Relaxed surfaces of AsSi2Zr3S3 (Pmmn)

Miller indices refer to the conventional cell with roughly a = 10.8 Å, b = 3.6 Å, c = 8.0 Å. A slab's termination, or an adsorbate's site, needn't be the most stable one. Unless it was free, the lattice is the bulk crystal's, which may come from another functional.

A (001) slab (4 As, 12 S, 8 Si and 12 Zr atoms), relaxed in RPBE:
36
Lattice="3.6295 0 0 0 10.9339 0 0 0 29.2048" pbc="T T F"
S 0.907 0.932 7.416
S 0.907 4.535 7.416
S 0.907 8.2 7.424
Zr 2.722 2.733 8.439
Zr 2.722 6.354 8.402
Zr 2.722 10.047 8.402
Si 0.907 6.298 10.543
As 2.722 8.2 10.537
Si 0.907 10.103 10.543
Si 2.722 0.833 10.556
As 0.907 2.733 10.565
Si 2.722 4.634 10.556
Zr 0.907 0.896 12.734
Zr 0.907 4.571 12.734
Zr 0.907 8.2 12.71
S 2.722 2.733 13.606
S 2.722 6.384 13.606
S 2.722 10.017 13.606
S 0.907 0.917 15.599
S 0.907 4.55 15.599
S 0.907 8.2 15.599
Zr 2.722 2.733 16.495
Zr 2.722 6.363 16.471
Zr 2.722 10.038 16.471
Si 0.907 6.3 18.649
As 2.722 8.2 18.639
Si 0.907 10.101 18.649
Si 2.722 0.831 18.662
As 0.907 2.733 18.668
Si 2.722 4.636 18.662
Zr 0.907 0.887 20.802
Zr 0.907 4.58 20.802
Zr 0.907 8.2 20.766
S 2.722 2.733 21.781
S 2.722 6.399 21.789
S 2.722 10.002 21.789

A (001) slab with CO added as an adsorbate (8 As, 1 C, 1 O, 24 S, 16 Si and 24 Zr atoms), relaxed in RPBE with the first 36 atoms held:
74
Lattice="7.2591 0 0 0 10.9339 0 0 0 29.2048" pbc="T T F"
S 0.907 0.932 6.166
S 4.537 0.932 6.166
S 0.907 4.535 6.166
S 4.537 4.535 6.166
S 0.907 8.2 6.174
S 4.537 8.2 6.174
Zr 2.722 2.733 7.189
Zr 6.352 2.733 7.189
Zr 2.722 6.354 7.152
Zr 6.352 6.354 7.152
Zr 2.722 10.047 7.152
Zr 6.352 10.047 7.152
Si 2.722 0.833 9.306
Si 6.352 0.833 9.306
As 0.907 2.733 9.315
As 4.537 2.733 9.315
Si 2.722 4.634 9.306
Si 6.352 4.634 9.306
Si 0.907 6.298 9.293
Si 4.537 6.298 9.293
As 2.722 8.2 9.287
As 6.352 8.2 9.287
Si 0.907 10.103 9.293
Si 4.537 10.103 9.293
Zr 0.907 0.896 11.484
Zr 4.537 0.896 11.484
Zr 0.907 4.571 11.484
Zr 4.537 4.571 11.484
Zr 0.907 8.2 11.46
Zr 4.537 8.2 11.46
S 2.722 2.733 12.356
S 6.352 2.733 12.356
S 2.722 6.384 12.356
S 6.352 6.384 12.356
S 2.722 10.017 12.356
S 6.352 10.017 12.356
S 0.907 0.921 14.353
S 4.537 0.921 14.354
S 0.907 4.551 14.358
S 4.537 4.551 14.357
S 0.907 8.198 14.354
S 4.537 8.197 14.357
Zr 2.719 6.361 15.235
Zr 6.354 6.361 15.235
Zr 2.72 10.039 15.221
Zr 6.354 10.039 15.221
Zr 2.721 2.738 15.259
Zr 6.353 2.738 15.259
Si 2.721 0.833 17.406
Si 6.353 0.833 17.406
As 0.907 2.744 17.437
As 4.537 2.739 17.426
Si 2.718 4.636 17.432
Si 6.356 4.636 17.432
Si 0.907 6.297 17.42
Si 4.537 6.298 17.408
As 2.718 8.202 17.387
As 6.356 8.202 17.387
Si 0.907 10.104 17.4
Si 4.537 10.104 17.387
Zr 4.537 0.876 19.545
Zr 0.907 8.212 19.52
Zr 4.537 8.221 19.505
Zr 0.907 0.883 19.554
Zr 0.907 4.58 19.64
Zr 4.537 4.582 19.566
S 2.751 2.7 20.534
S 6.323 2.7 20.534
S 2.754 6.441 20.544
S 6.319 6.441 20.544
S 2.722 10.008 20.541
S 6.352 10.008 20.541
C 0.907 4.585 22.102
O 0.907 4.583 23.243

A (001) slab with CO added as an adsorbate (8 As, 1 C, 1 O, 24 S, 16 Si and 24 Zr atoms), relaxed in RPBE with the first 36 atoms held:
74
Lattice="7.2591 0 0 0 10.9339 0 0 0 29.2048" pbc="T T F"
S 0.907 0.932 6.166
S 4.537 0.932 6.166
S 0.907 4.535 6.166
S 4.537 4.535 6.166
S 0.907 8.2 6.174
S 4.537 8.2 6.174
Zr 2.722 2.733 7.189
Zr 6.352 2.733 7.189
Zr 2.722 6.354 7.152
Zr 6.352 6.354 7.152
Zr 2.722 10.047 7.152
Zr 6.352 10.047 7.152
Si 2.722 0.833 9.306
Si 6.352 0.833 9.306
As 0.907 2.733 9.315
As 4.537 2.733 9.315
Si 2.722 4.634 9.306
Si 6.352 4.634 9.306
Si 0.907 6.298 9.293
Si 4.537 6.298 9.293
As 2.722 8.2 9.287
As 6.352 8.2 9.287
Si 0.907 10.103 9.293
Si 4.537 10.103 9.293
Zr 0.907 0.896 11.484
Zr 4.537 0.896 11.484
Zr 0.907 4.571 11.484
Zr 4.537 4.571 11.484
Zr 0.907 8.2 11.46
Zr 4.537 8.2 11.46
S 2.722 2.733 12.356
S 6.352 2.733 12.356
S 2.722 6.384 12.356
S 6.352 6.384 12.356
S 2.722 10.017 12.356
S 6.352 10.017 12.356
S 0.908 0.917 14.354
S 4.537 0.917 14.354
S 0.908 4.55 14.354
S 4.537 4.55 14.354
S 0.908 8.2 14.356
S 4.537 8.2 14.356
Zr 2.722 6.363 15.229
Zr 6.352 6.363 15.229
Zr 2.722 10.037 15.229
Zr 6.352 10.037 15.229
Zr 2.722 2.733 15.255
Zr 6.352 2.733 15.255
Si 2.723 0.831 17.414
Si 6.352 0.831 17.414
As 0.908 2.733 17.425
As 4.537 2.733 17.425
Si 2.723 4.635 17.414
Si 6.352 4.635 17.414
Si 0.908 6.299 17.406
Si 4.537 6.299 17.406
As 2.722 8.2 17.395
As 6.352 8.2 17.395
Si 0.908 10.101 17.406
Si 4.537 10.102 17.405
Zr 0.907 8.201 19.523
Zr 4.538 8.201 19.522
Zr 0.908 0.887 19.56
Zr 4.538 0.887 19.559
Zr 0.908 4.58 19.56
Zr 4.538 4.58 19.559
S 2.723 2.733 20.533
S 6.352 2.733 20.533
S 2.723 6.398 20.546
S 6.352 6.397 20.544
S 2.723 10.003 20.545
S 6.351 10.003 20.544
C 1.667 8.033 24.529
O 2.567 7.78 25.181
